Relaxed structures from a DFT study of IrF6 adsorbed on Ir(111) precovered with 9.7 F per nm²

They can include metastable forms and reference structures, such as a clean host or a free molecule. Learned potentials proposed many of the starting structures, and made any amorphous part.

A slab (F16Ir97, net moment 1.5 μB), relaxed in rev-vdW-DF2 with the first 64 atoms held:
113
Lattice="10.9144 0 0 -5.4572 9.4522 0 0 0 27.5" pbc="T T F"
Ir 1.364 0.788 6
Ir 4.093 0.788 6
Ir 6.822 0.788 6
Ir 9.55 0.788 6
Ir 0 3.151 6
Ir 2.729 3.151 6
Ir 5.457 3.151 6
Ir 8.186 3.151 6
Ir -1.364 5.514 6
Ir 1.364 5.514 6
Ir 4.093 5.514 6
Ir 6.822 5.514 6
Ir -2.729 7.877 6
Ir 0 7.877 6
Ir 2.729 7.877 6
Ir 5.457 7.877 6
Ir 0 0 8.228
Ir 2.729 0 8.228
Ir 5.457 0 8.228
Ir 8.186 0 8.228
Ir -1.364 2.363 8.228
Ir 1.364 2.363 8.228
Ir 4.093 2.363 8.228
Ir 6.822 2.363 8.228
Ir -2.729 4.726 8.228
Ir 0 4.726 8.228
Ir 2.729 4.726 8.228
Ir 5.457 4.726 8.228
Ir -4.093 7.089 8.228
Ir -1.364 7.089 8.228
Ir 1.364 7.089 8.228
Ir 4.093 7.089 8.228
Ir 0 1.575 10.456
Ir 2.729 1.575 10.456
Ir 5.457 1.575 10.456
Ir 8.186 1.575 10.456
Ir -1.364 3.938 10.456
Ir 1.364 3.938 10.456
Ir 4.093 3.938 10.456
Ir 6.822 3.938 10.456
Ir -2.729 6.301 10.456
Ir 0 6.301 10.456
Ir 2.729 6.301 10.456
Ir 5.457 6.301 10.456
Ir -4.093 8.665 10.456
Ir -1.364 8.665 10.456
Ir 1.364 8.665 10.456
Ir 4.093 8.665 10.456
Ir 1.364 0.788 12.684
Ir 4.093 0.788 12.684
Ir 6.822 0.788 12.684
Ir 9.55 0.788 12.684
Ir 0 3.151 12.684
Ir 2.729 3.151 12.684
Ir 5.457 3.151 12.684
Ir 8.186 3.151 12.684
Ir -1.364 5.514 12.684
Ir 1.364 5.514 12.684
Ir 4.093 5.514 12.684
Ir 6.822 5.514 12.684
Ir -2.729 7.877 12.684
Ir 0 7.877 12.684
Ir 2.729 7.877 12.684
Ir 5.457 7.877 12.684
Ir 2.74 0.006 14.926
Ir 5.469 0.002 14.94
Ir -1.357 2.38 14.883
Ir 1.392 2.376 14.92
Ir 6.807 2.371 14.922
Ir 0.009 4.727 14.947
Ir 8.19 4.715 14.94
Ir -1.354 7.083 14.934
Ir 1.369 7.081 14.947
Ir 4.095 7.059 14.92
Ir 6.822 7.076 14.926
Ir -5.444 9.445 14.872
Ir 2.718 9.437 14.883
Ir 4.101 2.359 14.956
Ir 2.735 4.722 14.958
Ir 5.465 4.722 14.956
Ir -0.023 1.539 17.039
Ir 8.241 1.544 17.036
Ir 4.113 8.703 17.039
Ir 2.71 1.561 17.094
Ir 5.493 1.562 17.098
Ir -1.357 3.895 17.099
Ir 1.359 3.914 17.1
Ir 4.106 3.931 17.105
Ir 6.851 3.914 17.098
Ir -2.729 6.311 17.09
Ir 0 6.302 17.09
Ir 2.747 6.319 17.1
Ir 5.461 6.325 17.094
Ir -4.114 8.677 17.09
Ir -1.373 8.66 17.09
Ir 1.405 8.68 17.099
F 2.692 1.555 19.002
F 5.505 1.555 18.999
F -1.357 3.832 19.01
F 1.351 3.894 18.997
F 4.111 3.928 18.995
F 6.863 3.907 18.999
F -0.004 6.304 18.991
F 2.761 6.335 18.997
F 5.457 6.343 19.002
F 1.459 8.711 19.01
F -2.732 6.291 19.178
F -4.137 8.69 19.212
F -1.357 8.673 19.178
Ir -2.735 7.881 20.389
F -4.062 7.11 21.445
F -1.393 7.106 21.422
F -2.731 9.415 21.445

A slab (F16Ir97), relaxed in rev-vdW-DF2 with the first 64 atoms held:
113
Lattice="10.9144 0 0 -5.4572 9.4522 0 0 0 27.5" pbc="T T F"
Ir 1.364 0.788 6
Ir 4.093 0.788 6
Ir 6.822 0.788 6
Ir 9.55 0.788 6
Ir 0 3.151 6
Ir 2.729 3.151 6
Ir 5.457 3.151 6
Ir 8.186 3.151 6
Ir -1.364 5.514 6
Ir 1.364 5.514 6
Ir 4.093 5.514 6
Ir 6.822 5.514 6
Ir -2.729 7.877 6
Ir 0 7.877 6
Ir 2.729 7.877 6
Ir 5.457 7.877 6
Ir 0 0 8.228
Ir 2.729 0 8.228
Ir 5.457 0 8.228
Ir 8.186 0 8.228
Ir -1.364 2.363 8.228
Ir 1.364 2.363 8.228
Ir 4.093 2.363 8.228
Ir 6.822 2.363 8.228
Ir -2.729 4.726 8.228
Ir 0 4.726 8.228
Ir 2.729 4.726 8.228
Ir 5.457 4.726 8.228
Ir -4.093 7.089 8.228
Ir -1.364 7.089 8.228
Ir 1.364 7.089 8.228
Ir 4.093 7.089 8.228
Ir 0 1.575 10.456
Ir 2.729 1.575 10.456
Ir 5.457 1.575 10.456
Ir 8.186 1.575 10.456
Ir -1.364 3.938 10.456
Ir 1.364 3.938 10.456
Ir 4.093 3.938 10.456
Ir 6.822 3.938 10.456
Ir -2.729 6.301 10.456
Ir 0 6.301 10.456
Ir 2.729 6.301 10.456
Ir 5.457 6.301 10.456
Ir -4.093 8.665 10.456
Ir -1.364 8.665 10.456
Ir 1.364 8.665 10.456
Ir 4.093 8.665 10.456
Ir 1.364 0.788 12.684
Ir 4.093 0.788 12.684
Ir 6.822 0.788 12.684
Ir 9.55 0.788 12.684
Ir 0 3.151 12.684
Ir 2.729 3.151 12.684
Ir 5.457 3.151 12.684
Ir 8.186 3.151 12.684
Ir -1.364 5.514 12.684
Ir 1.364 5.514 12.684
Ir 4.093 5.514 12.684
Ir 6.822 5.514 12.684
Ir -2.729 7.877 12.684
Ir 0 7.877 12.684
Ir 2.729 7.877 12.684
Ir 5.457 7.877 12.684
Ir 9.557 2.338 14.909
Ir 4.087 2.353 14.943
Ir 6.808 2.352 14.907
Ir -2.724 4.718 14.864
Ir 0.028 4.733 14.922
Ir 5.461 4.724 14.874
Ir -4.08 7.109 14.9
Ir -1.351 7.084 14.942
Ir 4.08 7.099 14.923
Ir 0.006 9.437 14.948
Ir 0.003 0 14.952
Ir 8.187 0.004 14.962
Ir 1.371 2.361 14.952
Ir 2.745 4.718 14.959
Ir 1.371 7.086 14.959
Ir -2.726 9.451 14.953
Ir -1.367 3.94 17.022
Ir 5.475 6.294 17.022
Ir -0.028 1.591 17.101
Ir 2.73 1.582 17.098
Ir 5.456 1.559 17.067
Ir 8.164 1.64 17.109
Ir 1.371 3.937 17.105
Ir 4.174 3.95 17.11
Ir 6.843 3.961 17.094
Ir -2.746 6.251 17.054
Ir -0.009 6.276 17.104
Ir 2.771 6.282 17.109
Ir -4.095 8.634 17.1
Ir -1.37 8.632 17.099
Ir 1.382 8.661 17.106
Ir 4.102 8.659 17.107
F 5.399 1.446 18.953
F -0.07 1.627 19.001
F 2.741 1.589 18.991
F 1.373 3.937 19.004
F -2.97 5.865 19.027
F -0.054 6.233 19.002
F 2.818 6.26 19.009
F -4.102 8.572 18.998
F -1.393 8.589 18.99
F 1.394 8.669 18.998
F 4.105 8.658 19.006
F 7.943 2.187 19.081
F 4.761 4.014 19.081
Ir 6.905 4.063 19.7
F 8.549 4.087 20.588
F 6.108 5.5 20.59
F 6.179 2.815 20.867

A slab (F16Ir97, net moment 1.5 μB), relaxed in rev-vdW-DF2 with the first 64 atoms held:
113
Lattice="10.9144 0 0 -5.4572 9.4522 0 0 0 27.5" pbc="T T F"
Ir 1.364 0.788 6
Ir 4.093 0.788 6
Ir 6.822 0.788 6
Ir 9.55 0.788 6
Ir 0 3.151 6
Ir 2.729 3.151 6
Ir 5.457 3.151 6
Ir 8.186 3.151 6
Ir -1.364 5.514 6
Ir 1.364 5.514 6
Ir 4.093 5.514 6
Ir 6.822 5.514 6
Ir -2.729 7.877 6
Ir 0 7.877 6
Ir 2.729 7.877 6
Ir 5.457 7.877 6
Ir 0 0 8.228
Ir 2.729 0 8.228
Ir 5.457 0 8.228
Ir 8.186 0 8.228
Ir -1.364 2.363 8.228
Ir 1.364 2.363 8.228
Ir 4.093 2.363 8.228
Ir 6.822 2.363 8.228
Ir -2.729 4.726 8.228
Ir 0 4.726 8.228
Ir 2.729 4.726 8.228
Ir 5.457 4.726 8.228
Ir -4.093 7.089 8.228
Ir -1.364 7.089 8.228
Ir 1.364 7.089 8.228
Ir 4.093 7.089 8.228
Ir 0 1.575 10.456
Ir 2.729 1.575 10.456
Ir 5.457 1.575 10.456
Ir 8.186 1.575 10.456
Ir -1.364 3.938 10.456
Ir 1.364 3.938 10.456
Ir 4.093 3.938 10.456
Ir 6.822 3.938 10.456
Ir -2.729 6.301 10.456
Ir 0 6.301 10.456
Ir 2.729 6.301 10.456
Ir 5.457 6.301 10.456
Ir -4.093 8.665 10.456
Ir -1.364 8.665 10.456
Ir 1.364 8.665 10.456
Ir 4.093 8.665 10.456
Ir 1.364 0.788 12.684
Ir 4.093 0.788 12.684
Ir 6.822 0.788 12.684
Ir 9.55 0.788 12.684
Ir 0 3.151 12.684
Ir 2.729 3.151 12.684
Ir 5.457 3.151 12.684
Ir 8.186 3.151 12.684
Ir -1.364 5.514 12.684
Ir 1.364 5.514 12.684
Ir 4.093 5.514 12.684
Ir 6.822 5.514 12.684
Ir -2.729 7.877 12.684
Ir 0 7.877 12.684
Ir 2.729 7.877 12.684
Ir 5.457 7.877 12.684
Ir -2.719 4.721 14.848
Ir 2.729 0.001 14.931
Ir 9.558 2.335 14.921
Ir 1.359 2.366 14.941
Ir 4.092 2.362 14.931
Ir 6.837 2.365 14.941
Ir 0.028 4.733 14.921
Ir 5.439 4.716 14.876
Ir -4.094 7.109 14.876
Ir -1.358 7.075 14.941
Ir 0.015 9.444 14.931
Ir 0.004 0.001 14.95
Ir 2.73 4.722 14.95
Ir 1.372 7.088 14.956
Ir 4.094 7.088 14.957
Ir 2.733 9.446 14.956
Ir 6.85 3.937 17.039
Ir -1.385 3.95 17.033
Ir -2.713 6.277 17.039
Ir 5.481 6.287 17.03
Ir -0.003 1.587 17.098
Ir 2.744 1.566 17.091
Ir 5.462 1.579 17.096
Ir 8.189 1.603 17.108
Ir 1.353 3.935 17.098
Ir 4.129 3.936 17.088
Ir -0.022 6.285 17.108
Ir 2.749 6.292 17.106
Ir -4.073 8.634 17.088
Ir -1.365 8.659 17.096
Ir 1.365 8.664 17.099
Ir 4.112 8.651 17.106
F 6.819 5.51 18.704
F 0.003 1.596 19
F 8.187 1.685 19.019
F 1.348 3.926 19
F 4.219 3.976 19.002
F -0.095 6.246 19.019
F 2.775 6.287 19.003
F -4.063 8.537 19.002
F 4.128 8.632 19.003
F 1.364 8.665 19.001
F 2.727 1.576 19.181
F 5.481 1.59 19.192
F -1.365 8.636 19.193
Ir 4.1 0.784 20.392
F 2.765 0.015 21.441
F 5.429 0.017 21.447
F 4.1 2.325 21.44

A slab (F16Ir97), relaxed in rev-vdW-DF2 with the first 64 atoms held:
113
Lattice="10.9144 0 0 -5.4572 9.4522 0 0 0 27.5" pbc="T T F"
Ir 1.364 0.788 6
Ir 4.093 0.788 6
Ir 6.822 0.788 6
Ir 9.55 0.788 6
Ir 0 3.151 6
Ir 2.729 3.151 6
Ir 5.457 3.151 6
Ir 8.186 3.151 6
Ir -1.364 5.514 6
Ir 1.364 5.514 6
Ir 4.093 5.514 6
Ir 6.822 5.514 6
Ir -2.729 7.877 6
Ir 0 7.877 6
Ir 2.729 7.877 6
Ir 5.457 7.877 6
Ir 0 0 8.228
Ir 2.729 0 8.228
Ir 5.457 0 8.228
Ir 8.186 0 8.228
Ir -1.364 2.363 8.228
Ir 1.364 2.363 8.228
Ir 4.093 2.363 8.228
Ir 6.822 2.363 8.228
Ir -2.729 4.726 8.228
Ir 0 4.726 8.228
Ir 2.729 4.726 8.228
Ir 5.457 4.726 8.228
Ir -4.093 7.089 8.228
Ir -1.364 7.089 8.228
Ir 1.364 7.089 8.228
Ir 4.093 7.089 8.228
Ir 0 1.575 10.456
Ir 2.729 1.575 10.456
Ir 5.457 1.575 10.456
Ir 8.186 1.575 10.456
Ir -1.364 3.938 10.456
Ir 1.364 3.938 10.456
Ir 4.093 3.938 10.456
Ir 6.822 3.938 10.456
Ir -2.729 6.301 10.456
Ir 0 6.301 10.456
Ir 2.729 6.301 10.456
Ir 5.457 6.301 10.456
Ir -4.093 8.665 10.456
Ir -1.364 8.665 10.456
Ir 1.364 8.665 10.456
Ir 4.093 8.665 10.456
Ir 1.364 0.788 12.684
Ir 4.093 0.788 12.684
Ir 6.822 0.788 12.684
Ir 9.55 0.788 12.684
Ir 0 3.151 12.684
Ir 2.729 3.151 12.684
Ir 5.457 3.151 12.684
Ir 8.186 3.151 12.684
Ir -1.364 5.514 12.684
Ir 1.364 5.514 12.684
Ir 4.093 5.514 12.684
Ir 6.822 5.514 12.684
Ir -2.729 7.877 12.684
Ir 0 7.877 12.684
Ir 2.729 7.877 12.684
Ir 5.457 7.877 12.684
Ir 1.37 2.341 14.92
Ir 4.089 2.351 14.932
Ir 6.81 2.356 14.917
Ir 9.556 2.351 14.94
Ir -2.713 4.704 14.904
Ir 0.004 4.738 14.908
Ir 2.755 4.731 14.921
Ir 5.475 4.726 14.87
Ir -4.072 7.1 14.907
Ir -1.356 7.087 14.95
Ir 4.085 7.105 14.92
Ir 0.006 9.436 14.949
Ir 8.189 0.014 14.969
Ir 1.372 7.09 14.952
Ir -2.722 9.444 14.953
Ir 5.454 9.448 14.95
Ir 1.401 3.938 17.037
Ir 5.469 6.292 17.026
Ir 0 1.574 17.098
Ir 2.724 1.597 17.091
Ir 5.445 1.558 17.063
Ir 8.151 1.648 17.135
Ir -1.312 3.939 17.054
Ir 4.137 3.949 17.088
Ir 6.808 3.96 17.11
Ir -2.756 6.249 17.077
Ir 0.02 6.285 17.094
Ir 2.763 6.268 17.103
Ir -4.092 8.63 17.103
Ir -1.373 8.632 17.102
Ir 1.385 8.666 17.107
Ir 4.1 8.656 17.107
F 5.371 1.437 18.948
F -1.067 3.948 18.942
F 0.011 1.584 18.997
F 2.719 1.655 18.994
F -3.02 5.834 19.049
F 2.79 6.2 19.012
F 0.023 6.286 18.993
F -4.1 8.568 19.002
F -1.397 8.591 18.993
F 4.1 8.646 19.006
F 1.398 8.675 18.999
F 7.851 2.206 19.108
F 4.668 3.996 19.058
Ir 6.762 4.082 19.729
F 5.928 5.552 20.53
F 8.245 4.136 20.845
F 5.964 2.855 20.873

A slab (F16Ir97, net moment 1.5 μB), relaxed in rev-vdW-DF2 with the first 64 atoms held:
113
Lattice="10.9144 0 0 -5.4572 9.4522 0 0 0 27.5" pbc="T T F"
Ir 1.364 0.788 6
Ir 4.093 0.788 6
Ir 6.822 0.788 6
Ir 9.55 0.788 6
Ir 0 3.151 6
Ir 2.729 3.151 6
Ir 5.457 3.151 6
Ir 8.186 3.151 6
Ir -1.364 5.514 6
Ir 1.364 5.514 6
Ir 4.093 5.514 6
Ir 6.822 5.514 6
Ir -2.729 7.877 6
Ir 0 7.877 6
Ir 2.729 7.877 6
Ir 5.457 7.877 6
Ir 0 0 8.228
Ir 2.729 0 8.228
Ir 5.457 0 8.228
Ir 8.186 0 8.228
Ir -1.364 2.363 8.228
Ir 1.364 2.363 8.228
Ir 4.093 2.363 8.228
Ir 6.822 2.363 8.228
Ir -2.729 4.726 8.228
Ir 0 4.726 8.228
Ir 2.729 4.726 8.228
Ir 5.457 4.726 8.228
Ir -4.093 7.089 8.228
Ir -1.364 7.089 8.228
Ir 1.364 7.089 8.228
Ir 4.093 7.089 8.228
Ir 0 1.575 10.456
Ir 2.729 1.575 10.456
Ir 5.457 1.575 10.456
Ir 8.186 1.575 10.456
Ir -1.364 3.938 10.456
Ir 1.364 3.938 10.456
Ir 4.093 3.938 10.456
Ir 6.822 3.938 10.456
Ir -2.729 6.301 10.456
Ir 0 6.301 10.456
Ir 2.729 6.301 10.456
Ir 5.457 6.301 10.456
Ir -4.093 8.665 10.456
Ir -1.364 8.665 10.456
Ir 1.364 8.665 10.456
Ir 4.093 8.665 10.456
Ir 1.364 0.788 12.684
Ir 4.093 0.788 12.684
Ir 6.822 0.788 12.684
Ir 9.55 0.788 12.684
Ir 0 3.151 12.684
Ir 2.729 3.151 12.684
Ir 5.457 3.151 12.684
Ir 8.186 3.151 12.684
Ir -1.364 5.514 12.684
Ir 1.364 5.514 12.684
Ir 4.093 5.514 12.684
Ir 6.822 5.514 12.684
Ir -2.729 7.877 12.684
Ir 0 7.877 12.684
Ir 2.729 7.877 12.684
Ir 5.457 7.877 12.684
Ir 2.742 0.009 14.925
Ir 5.468 0.004 14.948
Ir 8.172 0.006 14.917
Ir 1.39 2.378 14.918
Ir 9.542 2.371 14.918
Ir 0.007 4.725 14.948
Ir 5.464 4.698 14.922
Ir 8.189 4.716 14.939
Ir -4.076 7.085 14.889
Ir -1.348 7.085 14.933
Ir 1.365 7.086 14.948
Ir 4.079 7.069 14.881
Ir -5.447 9.449 14.871
Ir 4.104 2.357 14.957
Ir 6.825 2.359 14.958
Ir 2.734 4.723 14.951
Ir 0.002 1.534 17.035
Ir 5.464 6.336 17.032
Ir 4.143 8.657 17.034
Ir 8.235 1.546 17.1
Ir 2.709 1.561 17.093
Ir 5.468 1.567 17.106
Ir -1.356 3.918 17.092
Ir 1.364 3.921 17.096
Ir 4.112 3.953 17.105
Ir 6.824 3.958 17.1
Ir -2.755 6.319 17.087
Ir -0.001 6.302 17.091
Ir 2.772 6.321 17.095
Ir -4.118 8.659 17.093
Ir -1.38 8.656 17.097
Ir 1.395 8.662 17.097
F 8.293 1.516 19.008
F 2.677 1.551 19.003
F 5.468 1.557 18.999
F -1.349 3.911 18.994
F 1.356 3.902 18.993
F 4.125 3.972 19.001
F 6.823 3.979 19.001
F -0.004 6.304 18.992
F 2.842 6.361 19.003
F 1.404 8.659 18.998
F -2.782 6.295 19.192
F -4.186 8.636 19.236
F -1.378 8.671 19.182
Ir -2.751 7.877 20.402
F -4.082 7.09 21.45
F -1.403 7.109 21.43
F -2.755 9.411 21.456
